Relaxed structures from a DFT study of these cases:
- interstitial H in W2C (P-31m)
- a neutral C vacancy in W2C (P-31m); the lowest of the inequivalent C sites
- H trapped at a vacancy of C in W2C (P-31m); the lowest of the inequivalent C sites
- a neutral W vacancy in W2C (P-31m)
- H trapped at a vacancy of W in W2C (P-31m)
- H migration by the interstitial mechanism in W2C (P-31m)

They can include metastable forms, forms that only their symmetry keeps from distorting, and reference structures, such as a clean host or a free molecule. Many lattices were held, and may come from another functional. Learned potentials proposed many of the starting structures, and made any amorphous part.

A perfect crystal (W2C), loosely relaxed in PBEsol with the lattice free:
{"group": "P-31m", "cell": {"a": 5.206, "c": 4.738}, "sites": [["C", "1a", 0, 0, 0], ["C", "2d", "1/3", "2/3", 0.5], ["W", "6k", 0, 0.3322, 0.7524]]}

A perfect crystal (W2C), loosely relaxed in RPBE with the lattice free:
{"group": "P-31m", "cell": {"a": 5.27, "c": 4.791}, "sites": [["C", "1a", 0, 0, 0], ["C", "2d", "1/3", "2/3", 0.5], ["W", "6k", 0, 0.3321, 0.2477]]}

A perfect crystal (W2C), loosely relaxed in r2SCAN+rVV10 with the lattice free:
{"group": "P-31m", "cell": {"a": 5.226, "c": 4.742}, "sites": [["C", "1a", 0, 0, 0], ["C", "2d", "1/3", "2/3", 0.5], ["W", "6k", 0, 0.3325, 0.2471]]}

A perfect crystal (W), loosely relaxed in r2SCAN+rVV10 with the lattice free:
{"group": "Im-3m", "cell": {"a": 3.168}, "sites": [["W", "2a", 0, 0, 0]]}

A perfect crystal (W2C), loosely relaxed in r2SCAN with the lattice free:
{"group": "P-31m", "cell": {"a": 5.234, "c": 4.748}, "sites": [["C", "1a", 0, 0, 0], ["C", "2d", "1/3", "2/3", 0.5], ["W", "6k", 0, 0.3323, 0.2473]]}

A supercell (36 C, 1 H and 72 W atoms), relaxed in r2SCAN:
109
Lattice="-10.4679 0 -4.7484 -5.234 9.0655 4.7484 5.234 9.0655 -4.7484" pbc="T T T"
W -6.104 7.559 -8.337
W -3.493 9.066 -8.337
W -6.104 10.573 -8.336
C -5.234 6.049 -7.123
C -7.847 7.557 -7.123
C -2.62 7.558 -7.122
H -5.213 9.099 -7.122
C -7.847 10.575 -7.122
C -2.62 10.575 -7.123
C -5.233 12.084 -7.123
W -6.982 6.038 -5.925
W -4.365 7.561 -5.91
W -6.973 9.066 -5.909
W -1.734 9.067 -5.926
W -4.364 10.572 -5.909
W -6.983 12.098 -5.926
C -7.85 4.534 -4.75
C -2.616 4.534 -4.749
C -5.234 9.066 -4.699
C 0.001 9.066 -4.748
C -7.851 13.599 -4.748
W -6.105 1.509 -3.574
W -8.717 3.033 -3.57
W -3.49 3.027 -3.575
W -11.342 4.533 -3.574
W -6.109 4.535 -3.575
W -0.875 4.537 -3.575
W -8.72 6.042 -3.575
W -3.484 6.036 -3.568
W 1.747 6.042 -3.574
W -6.114 7.541 -3.574
W -11.335 7.557 -3.575
W -0.872 7.558 -3.576
W -8.733 9.066 -3.568
W -3.474 9.067 -3.574
W 1.736 9.067 -3.571
W -11.336 10.576 -3.575
W -6.113 10.591 -3.574
W -0.872 10.574 -3.575
W -8.721 12.089 -3.576
W -3.483 12.098 -3.567
W 1.747 12.09 -3.574
W -11.342 13.6 -3.575
W -6.108 13.598 -3.576
W -0.874 13.596 -3.575
W -8.717 15.101 -3.57
W -3.49 15.107 -3.575
W -6.106 16.624 -3.574
C -5.236 3.022 -2.374
C -10.467 6.042 -2.374
C -5.234 6.043 -2.37
C 0.003 6.046 -2.374
C -7.852 7.554 -2.37
C -2.615 7.555 -2.371
C -7.852 10.579 -2.371
C -2.615 10.578 -2.371
C -10.467 12.091 -2.374
C -5.234 12.09 -2.371
C 0.003 12.087 -2.374
C -5.236 15.111 -2.374
W -4.361 1.509 -1.173
W -6.981 3.025 -1.174
W -1.75 3.033 -1.181
W -9.592 4.533 -1.174
W -4.358 4.531 -1.173
W 0.874 4.532 -1.172
W -12.215 6.043 -1.173
W -6.978 6.045 -1.166
W -1.743 6.041 -1.173
W -9.599 7.557 -1.173
W -4.362 7.556 -1.17
W 0.872 7.559 -1.174
W -12.201 9.067 -1.181
W -6.977 9.067 -1.17
W -1.745 9.066 -1.166
W -9.599 10.577 -1.173
W -4.362 10.577 -1.17
W 0.872 10.575 -1.174
W -12.214 12.089 -1.172
W -6.978 12.088 -1.166
W -1.743 12.093 -1.173
W -9.593 13.6 -1.174
W -4.359 13.602 -1.173
W 0.875 13.601 -1.172
W -6.98 15.108 -1.174
W -1.749 15.102 -1.18
W -4.361 16.624 -1.172
C -7.85 4.534 -0.001
C -2.617 4.534 0.002
C -10.467 9.067 0.001
C -5.234 9.067 -0.001
C 0 9.067 -0.001
C -2.617 13.599 0.002
W -3.49 6.046 1.166
W -6.105 7.558 1.171
W -8.722 9.067 1.166
W -3.491 9.067 1.17
W -6.105 10.576 1.171
W -3.489 12.088 1.166
C -5.233 6.043 2.371
C -7.852 7.555 2.371
C -2.615 7.554 2.371
C -7.852 10.578 2.371
C -2.616 10.579 2.371
C -5.233 12.09 2.371
W -4.353 7.543 3.574
W -6.994 9.067 3.574
W -4.354 10.59 3.574
C -5.234 9.066 4.701

A supercell (36 C, 1 H and 72 W atoms), relaxed in r2SCAN:
109
Lattice="-10.4679 0 -4.7484 -5.234 9.0655 4.7484 5.234 9.0655 -4.7484" pbc="T T T"
W -6.108 7.556 -8.324
W -3.491 9.063 -8.322
W -6.11 10.561 -8.331
C -5.232 6.044 -7.122
C -7.85 7.556 -7.117
C -2.616 7.555 -7.122
W -6.979 6.043 -5.92
W -4.361 7.556 -5.921
W -6.98 9.067 -5.915
W -1.746 9.067 -5.918
W -4.376 10.559 -5.946
W -6.985 12.107 -5.946
C -7.846 4.536 -4.753
C -2.621 4.535 -4.743
C -5.234 9.063 -4.748
C 0 9.065 -4.748
H -5.227 12.111 -4.748
C -7.852 13.599 -4.749
W -6.103 1.509 -3.575
W -8.708 3.026 -3.582
W -3.491 3.024 -3.573
W -11.351 4.544 -3.583
W -6.107 4.529 -3.576
W -0.873 4.533 -3.575
W -8.721 6.043 -3.575
W -3.489 6.043 -3.576
W 1.748 6.044 -3.574
W -11.339 7.559 -3.576
W -6.107 7.556 -3.574
W -0.865 7.558 -3.573
W -8.722 9.067 -3.578
W -3.487 9.067 -3.58
W 1.742 9.064 -3.576
W -11.339 10.568 -3.573
W -0.874 10.576 -3.578
W -8.724 12.085 -3.58
W -3.484 12.106 -3.55
W 1.743 12.09 -3.575
W -11.339 13.598 -3.576
W -6.125 13.594 -3.55
W -0.872 13.597 -3.575
W -8.721 15.108 -3.574
W -3.491 15.11 -3.579
W -6.105 16.618 -3.578
W -6.091 10.559 -3.549
C -7.847 1.509 -2.375
C -2.616 1.511 -2.373
C -10.469 3.021 -2.419
C -5.236 3.021 -2.369
C 0 3.021 -2.373
C -10.468 6.048 -2.376
C -5.235 6.044 -2.374
C 0 6.042 -2.374
C -13.083 7.553 -2.369
C -7.852 7.555 -2.374
C -2.617 7.556 -2.378
C -7.855 10.574 -2.372
C -2.613 10.575 -2.371
C 2.614 10.574 -2.376
C -10.466 12.086 -2.378
C 0 12.086 -2.374
C -5.234 15.113 -2.371
C -5.233 12.087 -2.328
W -4.362 1.503 -1.174
W -6.978 3.019 -1.167
W -1.745 3.022 -1.171
W -9.574 4.528 -1.199
W -4.362 4.532 -1.171
W 0.874 4.533 -1.172
W -12.211 6.045 -1.168
W -6.981 6.042 -1.173
W -1.747 6.043 -1.174
W -9.596 7.553 -1.169
W -4.358 7.556 -1.171
W 0.866 7.558 -1.174
W -12.206 9.069 -1.174
W -6.977 9.063 -1.173
W -1.741 9.064 -1.172
W -9.598 10.574 -1.171
W -4.357 10.561 -1.164
W 0.875 10.577 -1.17
W -12.21 12.089 -1.173
W -6.994 12.091 -1.165
W -1.743 12.09 -1.172
W -9.595 13.595 -1.171
W -4.351 13.609 -1.164
W 0.873 13.597 -1.172
W -6.981 15.109 -1.172
W -1.748 15.109 -1.172
W -4.362 16.623 -1.171
C -7.849 4.533 0.002
C -2.622 4.535 -0.004
C -10.468 9.065 0.001
C -5.234 9.06 0.005
C 0.001 9.066 0
C -2.612 13.6 0.006
W -3.486 6.044 1.173
W -6.106 7.555 1.172
W -8.729 9.069 1.175
W -3.49 9.063 1.174
W -6.106 10.574 1.172
W -3.488 12.087 1.173
C -5.234 6.043 2.375
C -7.852 7.553 2.371
C -2.618 10.577 2.375
W -4.361 7.555 3.577
W -6.977 9.063 3.575
W -4.361 10.574 3.577
C -5.233 9.06 4.744

A supercell (36 C, 1 H and 72 W atoms), relaxed in r2SCAN:
109
Lattice="-10.4679 0 -4.7484 -5.234 9.0655 4.7484 5.234 9.0655 -4.7484" pbc="T T T"
C -5.234 9.071 -9.485
W -6.113 7.542 -8.327
W -3.497 9.068 -8.318
W -6.098 10.593 -8.321
C -7.85 7.549 -7.116
W -4.331 10.55 -5.964
W -7.016 12.075 -5.964
W -6.977 6.051 -5.911
W -4.369 7.559 -5.934
W -6.971 9.059 -5.93
W -1.733 9.053 -5.926
C -5.233 12.088 -4.872
C -7.855 4.529 -4.737
C -2.62 4.54 -4.748
C -10.467 9.071 -4.744
C -5.232 9.082 -4.749
C -0.004 9.063 -4.744
C -7.837 13.59 -4.75
C -2.63 13.591 -4.75
W -6.085 1.495 -3.562
W -8.74 3.019 -3.573
W -3.488 3.023 -3.576
W -11.328 4.518 -3.573
W -6.09 4.532 -3.579
W -0.875 4.537 -3.571
W -8.72 6.035 -3.571
W -3.485 6.037 -3.57
W 1.746 6.043 -3.576
W -11.336 7.58 -3.562
W -6.095 7.58 -3.565
W -0.863 7.555 -3.567
W -8.696 9.066 -3.591
W -3.468 9.061 -3.595
W 1.721 9.056 -3.562
W -11.343 10.569 -3.567
W -6.098 10.585 -3.561
W -0.885 10.599 -3.591
W -8.736 12.073 -3.595
W -3.5 12.09 -3.561
W 1.752 12.093 -3.57
W -11.347 13.599 -3.57
W -6.102 13.587 -3.561
W -0.899 13.595 -3.565
W -8.706 15.087 -3.565
W -3.494 15.128 -3.595
W -6.119 16.596 -3.591
H -10.466 3.022 -2.783
C -7.828 1.505 -2.388
C -2.613 1.515 -2.369
C -5.228 3.024 -2.368
C -5.229 6.042 -2.376
C 0.003 6.039 -2.369
C -10.473 6.066 -2.388
C -2.612 7.548 -2.372
C -13.089 7.558 -2.368
C -7.846 7.559 -2.378
C -7.857 10.572 -2.378
C -2.609 10.573 -2.378
C 2.602 10.56 -2.388
C -10.475 12.087 -2.372
C -0.005 12.089 -2.378
C -10.471 15.106 -2.376
C -5.234 15.117 -2.378
C -7.848 16.614 -2.378
C -5.233 12.087 -2.255
W -4.359 1.5 -1.175
W -6.976 3.031 -1.182
W -1.737 3.024 -1.161
W -4.368 4.53 -1.163
W 0.872 4.526 -1.16
W -9.586 4.572 -1.216
W -12.221 6.041 -1.182
W -6.978 6.034 -1.186
W -1.736 6.039 -1.155
W -9.589 7.57 -1.178
W -4.356 7.552 -1.173
W 0.863 7.558 -1.175
W -12.203 9.073 -1.175
W -6.997 9.067 -1.159
W -1.74 9.061 -1.174
W -9.601 10.575 -1.174
W 0.857 10.573 -1.178
W -12.22 12.082 -1.155
W -1.735 12.071 -1.159
W -9.599 13.595 -1.173
W 0.881 13.604 -1.186
W -6.967 15.125 -1.158
W -1.745 15.114 -1.173
W -4.359 16.626 -1.174
W -4.343 10.556 -1.147
W -7.004 12.082 -1.147
W -4.352 13.624 -1.147
C -2.61 4.53 0.012
C -10.463 9.062 0.006
C -5.237 9.058 -0.001
C -2.608 13.598 0.001
W -3.496 6.057 1.17
W -6.101 7.561 1.178
W -8.726 9.072 1.181
W -3.49 9.065 1.173
W -6.107 10.571 1.177
W -3.483 12.088 1.177
C -5.234 6.048 2.372
C -7.846 7.562 2.376
C -2.621 10.576 2.38
C -5.233 12.087 2.371
W -4.355 7.551 3.585
W -6.978 9.075 3.593
W -4.366 10.581 3.588

A supercell (35 C and 72 W atoms), relaxed in r2SCAN:
107
Lattice="-10.4679 0 -4.7484 -5.234 9.0655 4.7484 5.234 9.0655 -4.7484" pbc="T T T"
C -5.213 9.072 -9.481
W -6.111 7.555 -8.327
W -3.455 9.149 -8.297
W -6.087 10.576 -8.317
C -5.234 6.052 -7.121
C -7.848 7.557 -7.122
C -2.618 7.579 -7.122
C -7.844 10.573 -7.123
W -6.977 6.043 -5.915
W -4.353 7.572 -5.927
W -6.982 9.062 -5.917
W -1.782 9.15 -5.948
W -4.272 10.565 -5.948
W -6.983 12.101 -5.934
C -5.219 9.082 -4.763
C -0.023 9.071 -4.764
C -7.858 4.511 -4.733
C -2.618 4.533 -4.748
C -7.852 13.598 -4.748
W -3.487 3.035 -3.562
W -11.354 4.529 -3.562
W -6.117 4.516 -3.569
W -0.881 4.533 -3.568
W -8.722 6.047 -3.579
W -3.491 6.044 -3.575
W 1.75 6.041 -3.572
W -11.343 7.55 -3.578
W -6.105 7.553 -3.581
W -0.88 7.563 -3.585
W -8.73 9.062 -3.572
W -3.488 9.073 -3.58
W 1.744 9.068 -3.581
W -11.34 10.576 -3.577
W -6.097 10.579 -3.586
W -0.881 10.575 -3.579
W -8.721 12.094 -3.569
W -3.485 12.081 -3.579
W 1.744 12.086 -3.575
W -11.336 13.6 -3.579
W -6.106 13.599 -3.575
W -0.877 13.589 -3.586
W -8.714 15.099 -3.562
W -3.493 15.108 -3.581
W -6.117 16.637 -3.569
W -6.198 1.5 -3.548
W -8.669 2.949 -3.548
C -2.626 1.507 -2.373
C -10.448 3.01 -2.374
C -5.256 3.01 -2.374
C 0 3.018 -2.372
C -10.462 6.039 -2.373
C -5.242 6.039 -2.375
C -0.001 6.044 -2.374
C -13.084 7.558 -2.372
C -7.852 7.551 -2.374
C -2.62 7.558 -2.376
C -7.852 10.576 -2.374
C -2.618 10.576 -2.365
C -10.473 12.088 -2.372
C -5.231 12.088 -2.376
C -0.002 12.084 -2.376
C -5.236 15.118 -2.375
W -4.383 1.511 -1.179
W -7.034 2.949 -1.199
W -1.746 3.021 -1.173
W -9.586 4.516 -1.179
W -4.349 4.529 -1.186
W 0.874 4.523 -1.162
W -12.213 6.045 -1.173
W -6.982 6.047 -1.169
W -1.75 6.037 -1.179
W -4.361 7.549 -1.169
W -9.599 7.553 -1.167
W 0.872 7.562 -1.176
W -12.216 9.073 -1.168
W -6.974 9.062 -1.176
W -1.745 9.065 -1.17
W -9.607 10.578 -1.162
W -4.364 10.577 -1.17
W 0.875 10.581 -1.169
W -12.219 12.081 -1.168
W -6.983 12.094 -1.179
W -1.745 12.089 -1.17
W -9.597 13.599 -1.173
W -4.368 13.6 -1.169
W 0.878 13.598 -1.179
W -6.989 15.1 -1.186
W -1.752 15.106 -1.176
W -4.358 16.62 -1.168
C -7.846 4.511 -0.015
C -2.618 4.533 0.001
C -10.485 9.081 0.016
C -5.235 9.066 0
C -0.001 9.065 0
C -2.618 13.599 0.001
W -3.487 6.038 1.18
W -6.108 7.562 1.176
W -8.722 9.062 1.169
W -3.491 9.064 1.171
W -6.111 10.58 1.17
W -3.491 12.088 1.171
C -5.235 6.044 2.374
C -7.856 7.557 2.375
C -2.618 10.576 2.366
W -4.356 7.562 3.587
W -6.98 9.068 3.582
W -4.355 10.575 3.58

A supercell (35 C and 72 W atoms), relaxed in r2SCAN:
107
Lattice="-10.4679 0 -4.7484 -5.234 9.0655 4.7484 5.234 9.0655 -4.7484" pbc="T T T"
W -6.074 7.613 -8.357
W -3.557 9.066 -8.356
W -6.074 10.519 -8.357
W -1.744 9.066 -5.95
W -6.98 6.043 -5.949
W -4.36 7.551 -5.922
W -6.984 9.066 -5.922
W -4.36 10.58 -5.922
W -6.98 12.088 -5.949
C -7.851 4.534 -4.759
C -5.235 9.066 -4.756
C -0.002 9.066 -4.758
C -7.851 13.597 -4.759
C -2.618 4.533 -4.749
W -6.107 1.512 -3.575
W -8.726 3.018 -3.582
W -3.482 3.015 -3.575
W -11.341 4.534 -3.574
W -6.112 4.537 -3.575
W -0.87 4.522 -3.575
W -8.718 6.041 -3.575
W -3.49 6.043 -3.576
W 1.743 6.043 -3.574
W -11.351 7.558 -3.574
W -6.104 7.559 -3.577
W -0.874 7.561 -3.575
W -8.726 9.066 -3.575
W -3.494 9.066 -3.578
W 1.75 9.066 -3.582
W -11.352 10.574 -3.575
W -6.105 10.573 -3.578
W -0.874 10.57 -3.575
W -8.718 12.09 -3.575
W -3.489 12.089 -3.575
W 1.743 12.088 -3.574
W -11.341 13.598 -3.574
W -6.112 13.595 -3.575
W -0.87 13.609 -3.574
W -8.727 15.114 -3.582
W -3.483 15.117 -3.575
W -6.107 16.619 -3.575
C -7.869 1.498 -2.398
C -2.6 1.498 -2.35
C -10.471 3.001 -2.398
C -5.235 3.027 -2.374
C 0.002 3 -2.35
C -10.464 6.046 -2.374
C -5.235 6.047 -2.374
C -0.005 6.046 -2.374
C -13.105 7.564 -2.351
C -7.848 7.557 -2.374
C -2.621 7.556 -2.374
C 2.636 7.563 -2.398
C -13.105 10.568 -2.351
C -7.848 10.575 -2.374
C -2.621 10.575 -2.374
C 2.636 10.568 -2.398
C -10.464 12.085 -2.374
C -5.235 12.084 -2.374
C -0.005 12.085 -2.374
C -10.471 15.131 -2.398
C -5.235 15.104 -2.374
C 0.002 15.131 -2.35
C -7.869 16.633 -2.399
C -2.6 16.634 -2.35
W -4.363 1.511 -1.175
W -6.987 3.014 -1.174
W -1.742 3.017 -1.167
W -9.598 4.523 -1.174
W -4.358 4.537 -1.173
W 0.872 4.534 -1.174
W -12.213 6.043 -1.175
W -6.98 6.042 -1.173
W -1.751 6.041 -1.173
W -9.595 7.561 -1.173
W -4.365 7.559 -1.171
W 0.882 7.558 -1.174
W -12.219 9.066 -1.166
W -6.974 9.066 -1.171
W -1.744 9.066 -1.173
W -9.596 10.57 -1.173
W -4.365 10.572 -1.171
W 0.882 10.573 -1.174
W -12.212 12.088 -1.174
W -6.98 12.088 -1.173
W -1.751 12.09 -1.173
W -9.598 13.609 -1.174
W -4.358 13.595 -1.173
W 0.872 13.598 -1.175
W -6.987 15.117 -1.174
W -1.742 15.114 -1.167
W -4.363 16.62 -1.174
C -7.852 4.533 0.001
C -2.618 4.534 0.01
C -10.467 9.066 0.01
C -5.235 9.066 0.008
C -0.001 9.066 0
C -2.618 13.598 0.009
W -3.49 6.043 1.2
W -6.109 7.551 1.173
W -8.724 9.066 1.201
W -3.485 9.066 1.173
W -6.109 10.58 1.174
W -3.489 12.088 1.201
W -4.395 7.611 3.609
W -6.913 9.065 3.609
W -4.396 10.519 3.61

A supercell (35 C, 1 H and 72 W atoms), relaxed in r2SCAN:
108
Lattice="-10.4679 0 -4.7484 -5.234 9.0655 4.7484 5.234 9.0655 -4.7484" pbc="T T T"
W -6.111 7.556 -8.325
W -3.461 9.115 -8.313
W -6.088 10.568 -8.314
C -5.234 6.05 -7.121
C -7.85 7.555 -7.121
C -2.617 7.572 -7.122
C -7.845 10.573 -7.122
H -2.618 10.576 -7.121
C -5.219 12.078 -7.121
W -6.976 6.044 -5.916
W -4.359 7.575 -5.929
W -6.98 9.061 -5.918
W -1.775 9.115 -5.93
W -4.305 10.577 -5.93
W -6.983 12.099 -5.931
C -5.223 9.075 -4.754
C -0.015 9.069 -4.755
C -2.614 13.583 -4.754
C -10.454 0.004 -4.741
C -7.855 4.518 -4.741
C -2.617 4.532 -4.747
C -7.852 13.598 -4.748
W -6.165 1.511 -3.565
W -8.696 2.971 -3.565
W -3.485 3.034 -3.563
W -11.353 4.53 -3.563
W -6.123 4.519 -3.566
W -0.877 4.533 -3.57
W -8.72 6.046 -3.577
W -3.492 6.044 -3.575
W 1.75 6.04 -3.571
W -11.342 7.55 -3.578
W -6.105 7.551 -3.579
W -0.882 7.559 -3.585
W -8.73 9.062 -3.571
W -3.487 9.07 -3.58
W 1.746 9.068 -3.579
W -11.34 10.576 -3.576
W -6.098 10.582 -3.586
W -0.878 10.575 -3.58
W -8.721 12.09 -3.57
W -3.486 12.082 -3.58
W 1.745 12.084 -3.575
W -11.336 13.599 -3.578
W -6.105 13.6 -3.575
W -0.872 13.587 -3.586
W -8.715 15.099 -3.563
W -3.493 15.109 -3.579
W -6.11 16.64 -3.566
C -2.623 1.508 -2.373
C -5.249 3.013 -2.373
C -0.001 3.019 -2.372
C -10.463 6.04 -2.373
C -5.24 6.039 -2.374
C 0 6.043 -2.373
C -13.083 7.555 -2.372
C -7.851 7.552 -2.373
C -2.619 7.554 -2.374
C -7.851 10.576 -2.373
C -2.617 10.576 -2.368
C -10.47 12.088 -2.372
C -5.233 12.089 -2.374
C 0 12.085 -2.374
C -5.235 15.115 -2.373
C -2.619 16.621 -2.373
W -4.381 1.503 -1.18
W -7.007 2.971 -1.181
W -1.746 3.019 -1.171
W -9.579 4.519 -1.18
W -4.35 4.53 -1.183
W 0.871 4.522 -1.16
W -12.21 6.044 -1.171
W -6.983 6.046 -1.17
W -1.746 6.039 -1.176
W -4.36 7.549 -1.168
W -9.597 7.551 -1.167
W 0.872 7.561 -1.175
W -12.215 9.07 -1.166
W -6.973 9.062 -1.175
W -1.745 9.065 -1.17
W -9.605 10.582 -1.161
W -4.362 10.577 -1.17
W 0.875 10.579 -1.168
W -12.216 12.082 -1.166
W -6.982 12.09 -1.176
W -1.745 12.087 -1.17
W -9.598 13.6 -1.171
W -4.367 13.599 -1.168
W 0.875 13.599 -1.176
W -6.988 15.099 -1.183
W -1.751 15.105 -1.175
W -4.357 16.621 -1.169
C -2.617 4.533 0.002
C -10.479 9.075 0.008
C -5.234 9.066 0
C -0.001 9.066 0.001
C -2.617 13.597 0.002
W -3.489 6.04 1.178
W -6.106 7.562 1.177
W -8.722 9.06 1.171
W -3.49 9.064 1.172
W -6.11 10.579 1.17
W -3.49 12.087 1.172
C -5.235 6.043 2.375
C -2.617 10.576 2.371
W -4.353 7.558 3.588
W -6.981 9.068 3.581
W -4.356 10.576 3.582

A supercell (35 C, 1 H and 72 W atoms), relaxed in r2SCAN:
108
Lattice="-10.4679 0 -4.7484 -5.234 9.0655 4.7484 5.234 9.0655 -4.7484" pbc="T T T"
C -5.223 9.068 -9.485
W -6.112 7.556 -8.324
W -3.484 9.108 -8.282
W -6.09 10.577 -8.318
C -5.233 6.05 -7.12
C -2.611 7.57 -7.113
C -7.845 10.573 -7.123
C -5.224 12.074 -7.113
W -6.976 6.046 -5.918
W -4.357 7.572 -5.928
W -6.986 9.065 -5.915
W -1.78 9.151 -5.949
W -4.27 10.565 -5.948
W -6.986 12.102 -5.933
C -5.221 9.082 -4.763
C -0.021 9.069 -4.763
C -7.854 4.522 -4.737
C -2.616 4.532 -4.745
C -10.466 9.066 -4.748
C -7.852 13.598 -4.745
H -7.85 1.51 -4.42
W -3.486 3.035 -3.561
W -11.353 4.529 -3.561
W -6.114 4.518 -3.57
W -0.873 4.533 -3.571
W -8.719 6.048 -3.576
W -3.486 6.044 -3.572
W 1.748 6.042 -3.572
W -6.101 7.549 -3.583
W -11.34 7.552 -3.573
W -0.88 7.563 -3.586
W -8.727 9.064 -3.571
W -3.487 9.075 -3.582
W 1.747 9.072 -3.583
W -11.335 10.571 -3.573
W -6.096 10.58 -3.587
W -0.881 10.573 -3.582
W -8.723 12.088 -3.572
W -3.482 12.081 -3.581
W 1.743 12.09 -3.572
W -11.338 13.6 -3.573
W -6.108 13.596 -3.572
W -0.875 13.588 -3.586
W -8.714 15.1 -3.562
W -3.496 15.108 -3.583
W -6.115 16.634 -3.57
W -6.146 1.494 -3.533
W -8.689 2.996 -3.534
C -2.623 1.508 -2.372
C -5.25 3.02 -2.365
C -0.003 3.024 -2.373
C -10.463 6.04 -2.372
C -5.24 6.04 -2.375
C -0.002 6.045 -2.373
C -7.846 7.552 -2.374
C -2.619 7.56 -2.375
C 2.617 7.56 -2.373
C -7.849 10.578 -2.373
C -2.617 10.576 -2.365
C -10.464 12.089 -2.373
C -5.229 12.087 -2.375
C -0.003 12.083 -2.375
C -5.234 15.116 -2.375
C 0 15.107 -2.373
C -2.621 16.617 -2.373
W -4.379 1.506 -1.18
W -7.034 2.949 -1.2
W -1.743 3.02 -1.168
W -9.582 4.52 -1.18
W -4.345 4.532 -1.184
W 0.864 4.525 -1.157
W -12.211 6.047 -1.168
W -1.752 6.037 -1.178
W -6.976 6.05 -1.166
W -9.596 7.552 -1.169
W -4.359 7.551 -1.167
W 0.871 7.562 -1.175
W -12.188 9.064 -1.188
W -6.972 9.063 -1.175
W -1.745 9.066 -1.169
W -9.599 10.587 -1.157
W -4.361 10.577 -1.168
W 0.874 10.581 -1.168
W -12.223 12.109 -1.188
W -6.981 12.097 -1.178
W -1.745 12.088 -1.169
W -9.598 13.598 -1.169
W -4.366 13.598 -1.168
W 0.881 13.596 -1.178
W -6.988 15.095 -1.185
W -1.75 15.104 -1.175
W -4.357 16.613 -1.166
C -7.844 4.513 -0.014
C -2.616 4.534 0.004
C -10.476 9.074 0.013
C -5.235 9.064 -0.001
C -2.618 13.6 0
W -3.489 6.044 1.177
W -6.106 7.559 1.177
W -8.721 9.06 1.172
W -3.497 9.063 1.175
W -6.109 10.577 1.175
W -3.487 12.096 1.176
C -2.617 7.551 2.375
C -2.617 10.576 2.366
W -4.351 7.551 3.591
W -6.981 9.067 3.579
W -4.376 10.556 3.56

A supercell (36 C and 71 W atoms), relaxed in r2SCAN:
107
Lattice="-10.4679 0 -4.7484 -5.234 9.0655 4.7484 5.234 9.0655 -4.7484" pbc="T T T"
C -5.231 9.069 -9.473
W -6.151 10.593 -8.352
W -6.097 7.561 -8.31
W -3.482 9.055 -8.317
C -5.236 6.036 -7.113
C -2.6 10.558 -7.115
W -6.996 6.05 -5.926
W -4.357 7.554 -5.913
W -6.968 9.074 -5.926
W -1.768 9.055 -5.881
W -4.372 10.569 -5.926
W -6.968 12.093 -5.913
C 0.044 9.142 -4.864
C -7.855 4.535 -4.753
C -7.849 13.603 -4.755
C -2.633 4.506 -4.718
C -5.232 9.064 -4.737
C -2.616 13.603 -4.725
W -6.114 1.6 -3.604
W -8.712 3.03 -3.561
W -11.362 4.539 -3.582
W -6.109 4.538 -3.574
W -0.875 4.523 -3.581
W -8.727 6.045 -3.573
W -3.497 6.037 -3.581
W 1.726 6.067 -3.598
W -11.341 7.554 -3.587
W -6.108 7.554 -3.57
W -0.868 7.562 -3.568
W -8.723 9.068 -3.578
W -3.461 9.061 -3.599
W 1.688 9.094 -3.618
W -0.821 10.541 -3.618
W -11.339 10.578 -3.578
W -6.112 10.578 -3.573
W -8.717 12.098 -3.565
W -3.489 12.099 -3.561
W -11.337 13.594 -3.573
W -6.107 13.593 -3.575
W -0.836 13.569 -3.604
W -8.728 15.107 -3.575
W -3.503 15.111 -3.568
W -6.096 16.639 -3.571
W -3.511 2.986 -3.497
W 1.791 12.167 -3.47
C -10.475 3.014 -2.389
C -0.001 3.018 -2.367
C -5.237 6.041 -2.367
C -0.001 6.043 -2.376
C -10.47 6.051 -2.371
C -13.078 7.556 -2.371
C -7.859 7.557 -2.374
C -2.617 7.553 -2.377
C 2.604 7.577 -2.404
C -13.08 10.571 -2.374
C -7.849 10.577 -2.371
C -2.591 10.576 -2.404
C 2.611 10.573 -2.372
C -10.469 12.09 -2.371
C -5.24 12.082 -2.365
C 0 12.081 -2.372
C -5.239 15.112 -2.377
C -7.847 16.617 -2.377
C -2.642 16.627 -2.366
C -2.662 1.48 -2.316
C -5.239 2.967 -2.316
W -6.994 3.037 -1.2
W -1.742 2.954 -1.181
W -9.573 4.527 -1.191
W -4.423 4.501 -1.18
W 0.867 4.538 -1.169
W -6.995 6.043 -1.175
W -1.748 6.039 -1.184
W -12.206 6.056 -1.164
W -9.609 7.567 -1.172
W -4.354 7.553 -1.169
W 0.885 7.56 -1.183
W -12.196 9.06 -1.172
W -6.985 9.061 -1.159
W -1.747 9.08 -1.183
W -9.603 10.565 -1.184
W -4.348 10.565 -1.178
W 0.87 10.573 -1.179
W -12.214 12.08 -1.159
W -6.984 12.095 -1.17
W -1.743 12.101 -1.178
W -9.588 13.598 -1.17
W -4.366 13.602 -1.165
W 0.872 13.611 -1.165
W -6.989 15.091 -1.177
W -1.746 15.097 -1.178
W -4.36 16.595 -1.133
C -2.635 4.503 -0.058
C -10.45 9.097 0.042
C -5.231 9.063 -0.005
C 0 9.065 -0.002
C -2.62 13.6 0.011
W -8.643 9.104 1.145
W -3.473 6.029 1.167
W -6.106 7.569 1.187
W -3.488 9.063 1.176
W -6.1 10.578 1.174
W -3.49 12.086 1.178
C -5.238 6.035 2.359
W -6.959 9.06 3.549
W -4.379 7.572 3.558
W -4.355 10.563 3.573
